Relaxed structures: F-43m GaSb(111)B on R-3m Bi4Te3(10-14)

8 cells of GaSb(111)B on 2 of Bi4Te3(10-14), with [10-1] along [1-210]; the film is strained by +3.1% and +1.1% in the plane and −0.9% along its normal. The learned potential PET-MAD placed the film on the substrate, for up to three pairs of terminations. DFT then relaxed up to 6 Å on each side of the interface, with the rest of the substrate held and the rest of the film rigid, and the same atoms of each slab alone.

The interface (56 Bi, 56 Ga, 56 Sb and 42 Te atoms), relaxed in r2SCAN+rVV10:
210
Lattice="8.9078 0 0 0 15.1251 0 0 0 61.44" pbc="T T F"
Bi 2.225 0.629 6.599
Bi 6.679 0.629 6.599
Te 4.45 2.676 6.612
Te 8.904 2.676 6.612
Bi 2.224 4.865 7.681
Bi 6.677 4.865 7.681
Te 0.003 7.001 7.93
Te 4.457 7.001 7.93
Bi 2.225 9.457 8.641
Bi 6.679 9.457 8.641
Te 0 11.481 9.101
Te 4.454 11.481 9.101
Bi 2.23 14.61 9.377
Bi 6.684 14.61 9.377
Bi 0.003 1.409 10.191
Bi 4.457 1.409 10.191
Te 2.227 4.144 10.532
Te 6.681 4.144 10.532
Bi 4.452 6.239 11.086
Bi 8.905 6.239 11.086
Te 2.228 8.551 11.575
Te 6.681 8.551 11.575
Bi 0 10.892 12.146
Bi 4.454 10.892 12.146
Te 2.227 12.925 12.778
Te 6.681 12.925 12.778
Bi 0 0.67 13.108
Bi 4.454 0.67 13.108
Bi 2.227 2.652 13.758
Bi 6.681 2.652 13.758
Te 0 5.521 14.088
Te 4.454 5.521 14.088
Bi 2.227 7.554 14.72
Bi 6.681 7.554 14.72
Te 0 9.879 15.247
Te 4.454 9.879 15.247
Bi 2.227 12.204 15.773
Bi 6.681 12.204 15.773
Te 0 14.237 16.405
Te 4.454 14.237 16.405
Bi 2.227 1.981 16.735
Bi 6.681 1.981 16.735
Bi 0 3.963 17.385
Bi 4.454 3.963 17.385
Te 2.227 6.833 17.715
Te 6.681 6.833 17.715
Bi 0 8.866 18.347
Bi 4.454 8.866 18.347
Te 2.227 11.19 18.874
Te 6.681 11.19 18.874
Bi 0 13.515 19.401
Bi 4.454 13.515 19.401
Te 2.227 0.423 20.033
Te 6.681 0.423 20.033
Bi 0 3.293 20.362
Bi 4.454 3.293 20.362
Bi 2.227 5.275 21.013
Bi 6.681 5.275 21.013
Te 0 8.144 21.343
Te 4.454 8.144 21.343
Bi 2.227 10.177 21.975
Bi 6.681 10.177 21.975
Te 0 12.502 22.501
Te 4.454 12.502 22.501
Bi 2.227 14.827 23.028
Bi 6.681 14.827 23.028
Te 0 1.735 23.66
Te 4.454 1.735 23.66
Bi 2.227 4.604 23.99
Bi 6.681 4.604 23.99
Bi 0 6.586 24.64
Bi 4.454 6.586 24.64
Te 2.227 9.456 24.97
Te 6.681 9.456 24.97
Bi 0 11.489 25.602
Bi 4.454 11.489 25.602
Te 2.204 13.763 26.049
Te 6.703 13.77 26.03
Bi 4.452 0.993 26.628
Bi 8.891 1.003 26.73
Te 6.616 2.924 27.349
Te 2.285 2.929 27.36
Bi 4.47 5.919 27.641
Bi 8.906 5.948 27.572
Bi 2.228 7.954 27.936
Bi 6.701 7.959 28.306
Te 4.423 10.673 28.486
Te 8.878 10.703 28.649
Bi 6.581 12.578 29.383
Bi 2.334 12.525 29.535
Te 8.845 15.043 29.833
Te 4.401 14.955 29.889
Te 8.811 3.982 30.215
Bi 2.183 1.961 30.609
Bi 6.704 1.778 30.708
Bi 1.27 8.188 30.977
Te 4.075 4.577 31.174
Bi 7.258 7.085 31.22
Ga 4.533 12.447 31.355
Ga 1.489 5.552 31.628
Sb 0.157 12.558 33.3
Sb 2.309 1.235 33.635
Sb 6.872 1.169 33.667
Sb 6.812 8.783 33.666
Sb 2.294 8.806 33.794
Sb 4.605 4.915 33.93
Sb 0.312 5.071 33.975
Sb 4.577 12.558 33.954
Ga 4.565 0.043 34.526
Ga 6.951 3.682 34.536
Ga 6.972 11.406 34.518
Ga 0.173 14.932 34.508
Ga 4.582 7.567 34.552
Ga 2.2 11.395 34.573
Ga 0.094 7.609 34.748
Ga 2.387 3.631 34.777
Sb 6.837 3.74 37.216
Sb 4.593 7.508 37.228
Sb 2.358 11.285 37.236
Sb 6.842 11.276 37.203
Sb 0.147 15.073 37.192
Sb 4.596 15.094 37.208
Sb 2.386 3.717 37.37
Sb 0.137 7.523 37.351
Ga 0.147 2.484 38.096
Ga 4.601 2.484 38.096
Ga 2.374 6.265 38.096
Ga 6.828 6.265 38.096
Ga 0.147 10.046 38.096
Ga 4.601 10.046 38.096
Ga 2.374 13.828 38.096
Ga 6.828 13.828 38.096
Sb 0.147 2.473 40.748
Sb 4.601 2.473 40.748
Sb 2.374 6.254 40.748
Sb 6.828 6.254 40.748
Sb 0.147 10.035 40.748
Sb 4.601 10.035 40.748
Sb 2.374 13.817 40.748
Sb 6.828 13.817 40.748
Ga 2.374 1.224 41.593
Ga 6.828 1.224 41.593
Ga 0.147 5.005 41.593
Ga 4.601 5.005 41.593
Ga 2.374 8.786 41.593
Ga 6.828 8.786 41.593
Ga 0.147 12.567 41.593
Ga 4.601 12.567 41.593
Sb 2.374 1.212 44.244
Sb 6.828 1.212 44.244
Sb 0.147 4.994 44.244
Sb 4.601 4.994 44.244
Sb 2.374 8.775 44.244
Sb 6.828 8.775 44.244
Sb 0.147 12.556 44.244
Sb 4.601 12.556 44.244
Ga 2.374 3.744 45.089
Ga 6.828 3.744 45.089
Ga 0.147 7.526 45.089
Ga 4.601 7.526 45.089
Ga 2.374 11.307 45.089
Ga 6.828 11.307 45.089
Ga 0.147 15.088 45.089
Ga 4.601 15.088 45.089
Sb 2.374 3.733 47.741
Sb 6.828 3.733 47.741
Sb 0.147 7.515 47.741
Sb 4.601 7.515 47.741
Sb 2.374 11.296 47.741
Sb 6.828 11.296 47.741
Sb 0.147 15.077 47.741
Sb 4.601 15.077 47.741
Ga 0.147 2.484 48.586
Ga 4.601 2.484 48.586
Ga 2.374 6.265 48.586
Ga 6.828 6.265 48.586
Ga 0.147 10.046 48.586
Ga 4.601 10.046 48.586
Ga 2.374 13.828 48.586
Ga 6.828 13.828 48.586
Sb 0.139 2.498 51.219
Sb 4.605 2.497 51.221
Sb 2.372 6.278 51.244
Sb 6.823 6.261 51.222
Sb 0.151 10.059 51.221
Sb 4.593 10.06 51.219
Sb 2.369 13.823 51.222
Sb 6.826 13.84 51.244
Ga 2.372 1.245 52.034
Ga 6.826 8.807 52.034
Ga 6.826 1.259 52.133
Ga 0.141 5.026 52.129
Ga 4.6 5.024 52.129
Ga 2.372 8.822 52.133
Ga 0.146 12.587 52.129
Ga 4.595 12.588 52.129
Sb 2.359 1.258 54.724
Sb 6.812 8.82 54.724
Sb 6.814 1.58 54.81
Ga 2.361 3.985 54.841
Sb 4.824 4.892 54.811
Sb 8.812 4.893 54.81
Ga 0.309 7.487 54.844
Ga 4.41 7.486 54.848
Sb 2.36 9.143 54.81
Ga 6.815 11.547 54.841
Sb 0.37 12.455 54.811
Sb 4.358 12.456 54.81
Ga 4.763 15.049 54.844
Ga 8.864 15.048 54.848

The strained slab of F-43m GaSb(111)B alone (56 Ga and 56 Sb atoms), relaxed in r2SCAN+rVV10:
112
Lattice="8.9078 0 0 0 15.1251 0 0 0 35.84" pbc="T T F"
Ga 0.143 7.505 6.64
Ga 4.597 15.065 6.64
Sb 4.597 4.975 7.591
Sb 0.143 12.538 7.587
Sb 2.475 1.134 8.105
Sb 6.719 1.136 8.101
Sb 0.145 5.061 8.072
Sb 2.265 8.701 8.102
Sb 6.929 8.699 8.105
Sb 4.598 12.622 8.073
Ga 2.524 3.801 8.759
Ga 6.671 3.804 8.759
Ga 4.595 7.342 8.756
Ga 2.216 11.368 8.759
Ga 6.979 11.366 8.759
Ga 0.142 14.903 8.756
Ga 0.145 7.476 9.287
Ga 4.599 15.037 9.287
Sb 2.363 3.728 11.472
Sb 6.83 3.729 11.471
Sb 4.596 7.524 11.467
Sb 2.376 11.291 11.471
Sb 6.817 11.291 11.472
Sb 0.142 15.087 11.467
Sb 0.142 7.507 11.809
Sb 4.596 15.07 11.809
Ga 0.142 2.484 12.39
Ga 4.596 2.484 12.39
Ga 2.369 6.265 12.39
Ga 6.823 6.265 12.39
Ga 0.142 10.046 12.39
Ga 4.596 10.046 12.39
Ga 2.369 13.828 12.39
Ga 6.823 13.828 12.39
Sb 0.142 2.473 15.042
Sb 4.596 2.473 15.042
Sb 2.369 6.254 15.042
Sb 6.823 6.254 15.042
Sb 0.142 10.035 15.042
Sb 4.596 10.035 15.042
Sb 2.369 13.817 15.042
Sb 6.823 13.817 15.042
Ga 2.369 1.223 15.887
Ga 6.823 1.223 15.887
Ga 0.142 5.005 15.887
Ga 4.596 5.005 15.887
Ga 2.369 8.786 15.887
Ga 6.823 8.786 15.887
Ga 0.142 12.567 15.887
Ga 4.596 12.567 15.887
Sb 2.369 1.212 18.539
Sb 6.823 1.212 18.539
Sb 0.142 4.994 18.539
Sb 4.596 4.994 18.539
Sb 2.369 8.775 18.539
Sb 6.823 8.775 18.539
Sb 0.142 12.556 18.539
Sb 4.596 12.556 18.539
Ga 2.369 3.744 19.383
Ga 6.823 3.744 19.383
Ga 0.142 7.526 19.383
Ga 4.596 7.526 19.383
Ga 2.369 11.307 19.383
Ga 6.823 11.307 19.383
Ga 0.142 15.088 19.383
Ga 4.596 15.088 19.383
Sb 2.369 3.733 22.035
Sb 6.823 3.733 22.035
Sb 0.142 7.515 22.035
Sb 4.596 7.515 22.035
Sb 2.369 11.296 22.035
Sb 6.823 11.296 22.035
Sb 0.142 15.077 22.035
Sb 4.596 15.077 22.035
Ga 0.142 2.484 22.88
Ga 4.596 2.484 22.88
Ga 2.369 6.265 22.88
Ga 6.823 6.265 22.88
Ga 0.142 10.046 22.88
Ga 4.596 10.046 22.88
Ga 2.369 13.828 22.88
Ga 6.823 13.828 22.88
Sb 0.135 2.498 25.514
Sb 4.6 2.497 25.515
Sb 2.367 6.278 25.538
Sb 6.819 6.261 25.517
Sb 0.147 10.059 25.515
Sb 4.589 10.06 25.514
Sb 2.365 13.823 25.517
Sb 6.821 13.84 25.538
Ga 2.368 1.245 26.328
Ga 6.821 8.807 26.328
Ga 6.821 1.259 26.427
Ga 0.137 5.026 26.424
Ga 4.596 5.024 26.423
Ga 2.367 8.822 26.427
Ga 0.142 12.587 26.423
Ga 4.59 12.588 26.424
Sb 2.354 1.258 29.018
Sb 6.808 8.82 29.018
Sb 6.81 1.58 29.104
Ga 2.357 3.985 29.135
Sb 4.82 4.892 29.105
Sb 8.807 4.893 29.104
Ga 0.304 7.487 29.138
Ga 4.405 7.486 29.142
Sb 2.356 9.143 29.104
Ga 6.811 11.547 29.135
Sb 0.366 12.455 29.105
Sb 4.353 12.456 29.104
Ga 4.758 15.049 29.138
Ga 8.859 15.048 29.142
